Relaxed structures: amorphous Zr67Lu33 oxynitride with 50% N

A learned potential made each cell by melting and quenching, and DFT then relaxed it at 0 K.

A cell of the glass, with its volume free (Lu14N30O30Zr27), relaxed in r2SCAN+rVV10:
101
Lattice="11.2638 0 0 0 11.2638 0 0 0 11.2638" pbc="T T T"
Zr 6.748 3.771 0.306
Zr 4.167 9.527 0.293
O 4.756 2.55 0.357
Zr 9.294 5.669 0.447
O 0.343 1.226 0.526
N 10.025 3.71 0.485
O 2.433 4.087 0.532
N 9.025 10.566 0.631
N 1.006 6.508 0.74
N 5.909 10.651 0.927
N 5.306 5.137 0.969
N 7.644 2.087 1.234
Zr 0.7 3.157 1.225
Lu 3.209 6.167 1.165
O 0.233 9.483 1.573
O 9.757 7.578 1.733
O 5.207 7.751 1.656
O 2.959 9.689 1.911
Lu 1.428 0.065 2.143
N 8.012 5.247 2.128
Lu 3.945 3.208 2.215
O 2.163 2.093 2.333
Zr 6.655 0.728 2.414
Zr 0.677 7.602 2.352
Lu 8.991 3.326 2.538
Lu 9.525 9.967 2.703
O 11.235 3.685 2.983
Zr 5.822 6.085 2.963
O 2.665 7.255 2.967
N 5.396 2.126 3.542
N 4.167 5.03 3.524
N 8.144 0.192 3.685
O 11.108 6.369 3.698
Lu 8.941 6.681 3.726
Zr 3.713 9.145 3.693
N 11.033 11.258 3.722
O 5.482 10.403 4.032
O 8.349 8.69 4.145
O 2.859 11.114 4.139
O 5.011 7.558 4.457
N 9.37 3.078 4.731
Zr 4.499 0.837 4.811
Zr 11.152 4.597 4.84
N 6.759 5.43 4.801
Zr 9.624 1.039 4.929
Zr 3.144 6.573 5.001
N 2.251 8.602 5.115
Zr 5.155 3.964 5.233
Zr 7.271 10.061 5.221
O 1.85 5.077 5.305
Lu 1.069 10.633 5.351
O 9.598 5.675 5.542
O 3.496 2.45 5.854
Zr 8.24 4.201 6.112
O 0.006 1.044 6.36
Zr 5.983 6.922 6.377
N 8.503 0.02 6.483
N 4.303 5.417 6.51
N 5.273 0.268 6.7
N 6.44 3.228 6.671
N 11.195 9.346 6.736
O 0.277 3.981 6.845
N 6.714 8.808 6.798
N 3.953 8.052 7.122
Zr 2.249 4.511 7.323
O 7.601 5.785 7.366
Zr 1.734 8.619 7.369
Zr 3.271 1.248 7.528
Lu 7.233 1.467 7.74
O 9.019 2.878 7.683
Zr 5.043 9.692 7.712
Zr 9.863 10.376 7.834
N 2.511 10.643 7.757
Zr 10.981 2.267 7.882
N 1.753 6.418 8.111
Lu 6.135 4.511 8.516
N 1.833 2.553 8.621
Zr 3.901 6.711 8.773
Lu 8.205 7.114 8.936
O 4.379 1.704 9.041
N 3.851 4.59 9.003
N 5.914 6.836 8.953
N 10.598 0.618 9.135
O 8.905 9.195 9.193
O 7.596 0.443 9.702
O 6.635 2.828 9.723
N 0.827 8.933 9.664
O 5.405 9.917 9.713
Lu 1.367 11.072 9.76
Zr 0.943 6.956 9.976
Zr 3.259 3.121 10.114
O 10.134 6.778 10.052
N 7.606 5.349 10.468
Lu 5.575 0.947 10.552
N 3.673 7.485 10.691
Zr 7.436 9.966 10.815
Lu 9.422 1.307 11.006
O 3.163 11.167 10.957
Zr 5.987 6.797 11.094
O 7.696 7.955 11.082
Lu 10.227 8.852 11.114

A cell of the glass, with its volume free (Lu13N29O30Zr27), relaxed in r2SCAN+rVV10:
99
Lattice="11.1365 0 0 0 11.1365 0 0 0 11.1365" pbc="T T T"
O 2.473 3.045 0.028
Zr 9.894 1.408 0.118
O 3.315 5.674 0.054
Lu 1.229 4.847 0.182
Zr 9.578 9.462 0.236
Lu 6.948 6.759 0.525
N 5.099 2.63 0.649
Zr 3.63 9.572 0.627
Zr 8.648 4.12 0.806
N 4.967 7.929 0.812
O 2.352 0.03 0.868
N 10.98 10.978 0.864
Zr 6.532 0.983 0.961
Zr 3.356 1.759 1.311
O 8.205 10.859 1.415
O 4.959 10.87 1.698
O 6.944 4.893 1.838
N 2.361 8.506 1.826
Zr 3.503 6.78 1.939
O 9.617 2.247 2.028
O 10.351 8.332 1.964
N 1.579 5.498 2.253
N 9.643 5.267 2.4
Zr 0.898 9.943 2.502
O 7.522 7.61 2.57
Lu 5.907 9.057 2.761
Zr 5.626 3.5 2.871
N 6.873 1.855 2.962
Zr 0.104 6.634 3.045
O 4.089 5.154 3.127
N 3.677 2.499 3.16
Zr 8.617 0.722 3.29
Zr 8.943 8.843 3.585
Lu 10.329 3.486 3.663
Zr 7.986 5.712 3.657
Zr 2.334 4.098 3.796
N 4.619 7.732 3.841
N 10.321 10.41 3.828
O 1.046 2.477 3.98
N 7.38 10.122 4.127
N 1.966 10.845 4.067
O 0.998 8.167 4.18
N 6.312 4.548 4.548
O 0.541 5.172 4.763
N 9.455 7.259 4.79
Lu 3.37 1.141 4.932
N 9.463 1.746 4.883
Zr 0.238 0.736 4.998
N 8.936 4.483 5.007
Zr 4.687 5.957 5.003
Lu 2.971 8.808 4.958
N 3.253 4.202 5.633
Lu 7.766 2.889 5.673
O 2.968 6.789 5.821
Lu 6.357 10.906 5.893
Lu 0.036 8.768 6.012
O 4.271 10.429 5.974
O 5.567 1.837 6.053
Zr 10.12 5.728 6.104
O 1.825 1.458 6.38
O 10.72 10.797 6.663
Zr 4.736 3.539 7.038
Zr 2.051 5.389 7.034
O 5.4 5.493 6.979
N 1.97 9.152 7.137
N 0.217 6.958 7.256
O 0.408 3.973 7.617
N 7.533 10.942 7.683
O 9.09 5.262 7.832
N 8.647 2.429 7.9
Zr 9.535 0.49 8.032
Zr 3.471 10.075 8.018
O 7.672 7.629 8.147
Zr 1.682 2.23 8.201
N 3.147 3.713 8.411
Lu 6.984 5.474 8.456
O 2.772 6.458 8.544
O 5.184 8.9 8.51
N 5.863 3.36 8.798
O 2.74 0.629 8.925
Zr 9.94 3.708 8.923
Zr 1.244 7.865 8.893
Zr 7.017 1.713 9.147
Zr 7.078 9.413 9.071
N 11.074 1.542 9.262
Lu 9.488 7.043 9.311
Lu 4.265 7.294 9.745
N 10.847 9.008 9.751
N 2.798 9.105 9.884
O 8.962 11.05 9.939
O 0.321 6.184 9.957
O 5.661 5.738 10.117
O 6.154 0.085 10.178
Lu 1.129 10.78 10.176
Zr 4.353 3.97 10.269
N 8.44 5.349 10.383
N 8.012 8.356 10.67
N 7.914 2.276 10.945
O 10.527 3.52 10.978

A cell of the glass, with its volume free (Lu13N29O28Zr26), relaxed in r2SCAN+rVV10:
96
Lattice="11.0404 0 0 0 11.0404 0 0 0 11.0404" pbc="T T T"
O 4.259 1.15 0.126
O 1.785 2.324 0.113
O 8.649 3.756 0.338
O 8.793 10.053 0.278
Zr 1.401 6.271 0.447
Lu 10.816 3.381 0.469
N 5.878 8.83 0.526
O 8.438 7.575 0.674
O 10.506 5.64 0.835
N 6.444 5.516 0.866
O 7.393 1.454 1.029
O 0.382 8.101 1.019
N 0.662 10.858 1.224
N 2.903 7.512 1.3
O 3.284 10.154 1.319
Lu 3.46 3.006 1.523
Lu 5.343 0.185 1.843
Zr 8.641 0.149 1.908
Lu 7.061 3.465 1.918
N 2.162 4.938 1.917
Zr 6.648 7.256 1.915
Lu 9.935 7.222 2.346
Zr 1.702 9.166 2.312
N 5.278 2.41 2.55
N 10.703 3.029 2.568
N 7.214 10.083 2.709
Zr 0.63 1.041 2.921
Zr 3.502 6.52 3.015
N 8.128 6.425 3.331
O 2.197 2.404 3.382
Zr 1.111 4.114 3.516
N 5.437 6.896 3.575
O 11.004 8.541 3.679
N 9.861 0.414 3.772
O 10.953 5.923 3.863
O 1.824 10.646 3.854
N 2.659 8.128 3.983
N 7.679 3.252 4.088
N 4.817 11.037 4.096
Zr 9.069 4.767 4.24
Zr 5.751 2.056 4.527
O 2.587 5.492 4.689
Zr 6.655 10.125 4.678
Zr 3.474 9.793 5.014
Zr 7.032 7.079 5.076
Zr 1.113 7.264 5.144
Zr 10.089 9.81 5.173
O 10.555 3.663 5.313
Lu 9.025 1.825 5.434
N 4.361 3.014 5.615
N 7.099 0.75 5.736
N 8.228 8.835 5.653
O 5.407 8.779 5.761
Zr 4.158 4.972 5.99
O 8.573 5.71 5.987
N 0.413 8.762 6.378
O 2.673 10.909 6.527
N 5.924 6.078 6.623
Zr 2.883 1.944 6.693
N 9.88 0.178 6.763
O 0.624 6.065 6.875
N 3.075 7.92 7.046
Zr 10.703 4.185 7.28
Lu 7.912 10.459 7.487
N 3.192 4.7 7.649
N 1.038 2.666 7.695
Zr 5.154 7.774 7.725
N 9.176 2.889 7.76
Zr 7.529 5.264 7.794
Lu 10.219 7.565 7.816
Zr 1.891 9.478 7.977
Zr 10.644 1.323 8.319
Zr 2.287 6.44 8.35
N 3.772 1.77 8.367
O 6.129 9.373 8.533
O 9.505 5.588 8.623
O 9.117 9.087 8.894
N 7.052 6.796 9.141
O 7.2 0.533 9.185
O 6.694 4.037 9.182
N 0.89 7.949 9.183
Lu 5.038 0.357 9.271
O 0.831 10.888 9.287
Lu 2.667 3.36 9.369
N 4.09 6.939 9.505
N 3.332 9.969 9.545
Lu 8.032 2.345 9.829
O 1.333 5.068 9.839
O 10.041 1.726 10.234
Zr 5.418 5.394 10.174
Zr 7.437 8.808 10.196
Lu 10.698 9.497 10.543
Lu 8.604 5.729 10.675
O 4.085 4.079 10.801
Zr 2.304 0.316 10.889
Zr 3.983 8.544 10.91

A cell of the glass, with its volume free (Lu13N29O30Zr27), relaxed in r2SCAN+rVV10:
99
Lattice="11.1947 0 0 0 11.1947 0 0 0 11.1947" pbc="T T T"
N 10.611 5.217 0.042
Zr 0.276 7.276 0.01
Zr 10.7 0.048 0.087
Lu 8.042 2.19 0.091
Zr 1.205 4.026 0.085
Lu 4.707 1.445 0.466
N 2.208 8.168 0.609
O 7.467 8.395 0.635
N 10.371 8.978 0.563
N 2.63 2.146 0.699
O 5.032 7.076 0.669
O 2.792 5.157 0.886
N 4.545 10.532 1.331
O 6.628 1.383 1.514
Lu 6.943 10.374 1.57
Zr 6.802 6.533 1.688
O 8.597 3.304 1.898
N 0.468 3.571 1.905
O 0.029 0.343 2.021
Zr 10.033 4.76 2.012
O 0.062 6.807 1.999
Zr 9.647 8.335 2.43
Zr 1.505 1.935 2.463
Lu 1.734 7.92 2.805
Lu 3.764 4.865 2.884
N 8.662 6.491 2.854
N 8.555 9.999 3.115
N 5.52 6.14 3.275
Lu 7.102 2.415 3.421
Zr 4.228 10.407 3.4
O 6.074 9.205 3.471
N 2.54 3.226 3.725
N 11.124 8.944 3.798
Zr 10.299 11.182 3.848
O 2.739 0.578 3.892
N 5.279 3.475 4.029
O 2.138 6.061 4.007
N 5.636 0.558 4.217
O 0.071 1.774 4.265
O 10.566 4.681 4.251
N 3.412 8.582 4.271
N 8.577 1.019 4.534
Zr 5.356 7.606 4.633
Zr 4.039 2.13 4.815
Zr 8.911 5.777 4.808
Zr 7.229 10.522 4.779
Zr 1.283 4.277 4.989
N 8.009 3.942 5.113
Zr 9.519 2.584 5.533
O 7.11 6.651 5.517
Lu 5.99 4.722 5.707
Zr 2.579 7.278 5.758
Zr 10.673 8.852 5.781
O 0.02 10.853 5.943
Lu 1.486 1.305 6.025
O 2.791 3.258 6.215
N 4.3 6.402 6.215
N 9.689 7.063 6.341
O 6.127 8.973 6.263
O 8.711 9.762 6.324
O 0.205 3.089 6.42
O 1.583 5.588 6.629
O 3.741 0.895 6.666
N 1.118 8.388 6.971
Zr 7.831 7.624 7.158
N 9.184 1.717 7.378
N 5.318 3.55 7.539
N 6.444 0.277 7.752
Lu 3.284 4.679 7.784
Lu 0.164 6.542 7.934
Zr 8.494 11.172 7.879
O 1.136 1.049 8.089
Zr 5.482 9.668 8.084
Zr 4.952 1.552 8.159
Lu 0.844 10.171 8.252
O 10.277 4.818 8.356
N 7.358 6.048 8.419
Lu 10.671 2.768 8.512
N 7.238 8.938 8.841
O 10.082 10.221 8.989
Zr 6.31 4.272 9.218
O 2.108 3.445 9.292
O 4.637 5.534 9.503
O 8.365 3.475 9.585
O 9.965 7.395 9.566
N 4.305 8.581 9.564
N 3.933 0.454 9.735
O 1.577 6.357 9.691
Zr 9.003 5.404 9.855
Zr 2.039 1.476 9.953
Lu 6.184 7.255 9.99
O 5.94 2.468 10.18
O 1.393 10.585 10.344
Zr 8.802 9.12 10.366
N 11.156 1.929 10.595
Zr 3.363 6.659 10.821
Zr 3.375 9.797 10.931
N 8.546 11.136 11.037
N 7.243 5.494 11.172

A cell of the glass, with its volume free (Lu13N29O28Zr26), relaxed in r2SCAN+rVV10:
96
Lattice="11.1396 0 0 0 11.1396 0 0 0 11.1396" pbc="T T T"
Lu 4.964 2.446 0.277
Zr 2.55 8.511 0.347
O 0.518 5.207 0.37
O 0.431 1.414 0.528
N 9.164 3.929 0.563
N 2.816 6.556 0.87
O 9.587 10.193 1.074
Lu 10.993 3.385 1.402
O 4.548 0.828 1.536
N 3.446 3.509 1.476
Lu 5.517 10.097 1.5
O 0.885 8.605 1.631
Zr 7.7 4.918 1.669
O 6.599 3.086 1.753
N 5.779 6.001 1.781
N 9.437 6.606 1.942
Zr 10.811 0.382 2.115
Zr 3.874 5.433 2.247
Lu 0.761 6.484 2.206
N 3.48 9.462 2.399
Zr 3.107 1.827 2.743
Lu 9.3 8.743 2.664
O 1.601 0.396 2.871
N 10.168 1.995 3.049
O 11.076 4.668 3.213
O 6.214 8.382 3.155
Zr 1.564 9.505 3.405
O 7.835 10.362 3.411
Zr 6.152 3.05 3.719
O 10.645 10.13 3.74
O 2.035 3.224 3.844
N 7.606 4.904 3.915
N 3.682 6.787 3.922
Zr 6.12 6.378 4.012
Zr 4.337 8.788 4.106
O 4.96 4.624 4.159
N 0.451 7.411 4.225
N 4.431 1.938 4.319
Lu 9.658 5.954 4.346
Lu 8.78 0.867 4.463
O 8.692 7.924 4.582
Zr 0.14 3.115 4.679
Zr 7.333 9.325 5.146
O 5.49 10.297 5.111
N 2.574 9.134 5.164
N 7.126 2.155 5.302
Zr 2.119 7.104 5.428
Lu 3.389 3.793 5.472
O 10.364 1.643 5.731
O 5.991 7.597 5.75
N 9.977 4.356 5.854
Lu 10.537 8.866 5.919
Zr 5.028 0.884 6.026
N 8.71 10.5 6.157
O 1.547 3.242 6.439
Zr 8.056 3.749 6.35
O 3.639 5.756 6.568
O 3.251 0.315 6.815
O 4.433 2.713 7.031
N 1.21 7.912 7.054
N 9.608 7.523 7.261
O 0.319 10.433 7.343
Zr 9.937 0.583 7.379
N 6.831 5.126 7.472
Zr 5.054 6.813 7.53
Zr 2.234 9.633 7.746
Lu 11.132 3.94 7.826
O 5.975 0.037 7.891
O 8.629 2.449 7.92
O 4.108 8.624 7.889
Zr 2.568 1.794 8.211
Zr 8.272 6.661 8.382
Zr 5.138 3.845 8.584
Zr 0.253 7.176 8.639
N 0.468 1.91 8.667
O 1.332 5.415 8.682
N 9.742 5.252 9.001
N 6.576 7.979 9.044
Zr 7.29 0.929 9.119
Zr 5.402 9.595 9.24
N 2.415 0.045 9.356
N 9.318 0.104 9.357
N 4.594 5.751 9.434
N 3.5 3.062 9.607
N 6.397 2.684 9.706
N 1.467 8.58 9.73
Lu 8.278 3.839 9.768
Zr 0.461 0.364 9.915
O 9.635 7.765 9.984
Lu 2.549 4.955 10.364
Lu 8.616 9.582 10.456
N 6.648 10.714 10.598
N 7.542 5.797 10.734
Zr 5.735 6.72 10.82
O 4.68 8.748 11.046
Zr 9.788 6.028 11.083

A cell of the glass, with its volume free (Lu13N29O30Zr27), relaxed in r2SCAN+rVV10:
99
Lattice="11.1124 0 0 0 11.1124 0 0 0 11.1124" pbc="T T T"
N 4.992 2.311 0.129
N 1.43 4.667 0.208
O 6.866 5.531 0.176
Zr 3.118 3.239 0.277
Lu 3.255 9.57 0.535
Zr 0.134 8.537 0.66
Zr 6.314 0.826 0.898
Lu 3.111 6.158 0.878
Lu 6.036 7.813 1.019
N 0.008 10.629 0.964
N 5.348 10.064 1.096
O 1.786 1.832 1.245
Lu 8.122 4.183 1.233
Zr 9.379 0.743 1.47
O 10.122 4.81 1.492
N 1.97 7.923 1.452
O 7.844 2.207 1.817
Zr 0.676 3.578 1.947
O 4.772 6.369 2.17
N 3.012 4.058 2.269
O 10.707 7.86 2.639
N 2.913 10.217 2.68
O 10.754 1.925 2.916
N 5.701 1.002 2.968
N 8.598 10.715 2.991
O 7.951 5.059 3.109
O 6.046 8.328 3.095
Zr 4.518 2.786 3.151
Zr 4.937 10.096 3.227
Lu 1.476 0.643 3.414
Zr 1.974 8.527 3.425
Lu 9.933 5.925 3.49
N 0.499 4.386 3.847
Zr 9.714 9.277 3.884
Zr 4.942 6.978 4.072
O 0.561 9.877 4.133
Zr 7.256 0.652 4.285
N 3.021 2.084 4.273
O 8.822 7.524 4.425
Zr 2.369 4.521 4.519
N 2.743 6.565 4.561
N 5.141 3.958 4.781
Lu 10.307 2.763 4.945
Zr 7.41 4.222 4.892
N 3.934 8.842 4.914
O 6.415 10.017 4.918
N 8.137 2.316 5.139
O 9.458 4.819 5.411
O 6.403 6.465 5.481
O 0.425 1.148 5.776
O 9.037 9.695 5.778
N 5.707 1.108 5.997
Zr 4.012 2.245 6.147
Zr 7.913 7.893 6.263
Zr 2.757 7.817 6.44
N 2.283 3.763 6.644
Zr 5.277 10.13 6.648
O 7.352 4.165 6.939
Lu 5.282 5.114 6.883
N 1.004 8.762 7.054
Lu 10.179 10.867 7.088
Zr 6.925 2.126 7.328
O 3.004 0.867 7.387
Zr 1.131 2.167 7.477
Zr 9.813 4.906 7.535
N 6.575 8.833 7.55
N 10.316 2.863 7.605
N 9.093 6.915 7.626
O 3.56 6.292 7.656
N 3.84 9.021 7.798
N 4.974 3.153 7.939
O 8.503 0.837 7.972
Lu 2.096 10.131 8.408
O 5.843 0.214 8.515
N 0.5 5.713 8.529
Zr 10.882 7.899 8.537
Zr 2.407 4.795 8.647
O 9.613 9.493 8.634
N 6.127 5.963 8.679
O 0.424 0.548 8.752
Zr 5.168 7.778 8.895
Lu 4.271 1.378 9.219
Lu 7.647 10.213 9.23
Zr 9.203 2.315 9.435
O 2.166 2.711 9.387
O 7.216 2.705 9.424
N 9.165 4.485 9.597
Lu 8.053 6.615 9.628
Zr 5.815 4.296 9.861
O 1.182 8.904 9.967
N 3.857 4.849 10.228
O 6.881 8.335 10.19
O 2.804 0.072 10.273
Zr 10.806 5.334 10.563
N 10.091 7.259 10.608
Zr 0.889 0.797 10.809
O 4.267 7.766 10.807
N 8.135 0.393 10.965
O 10.464 2.215 11.106
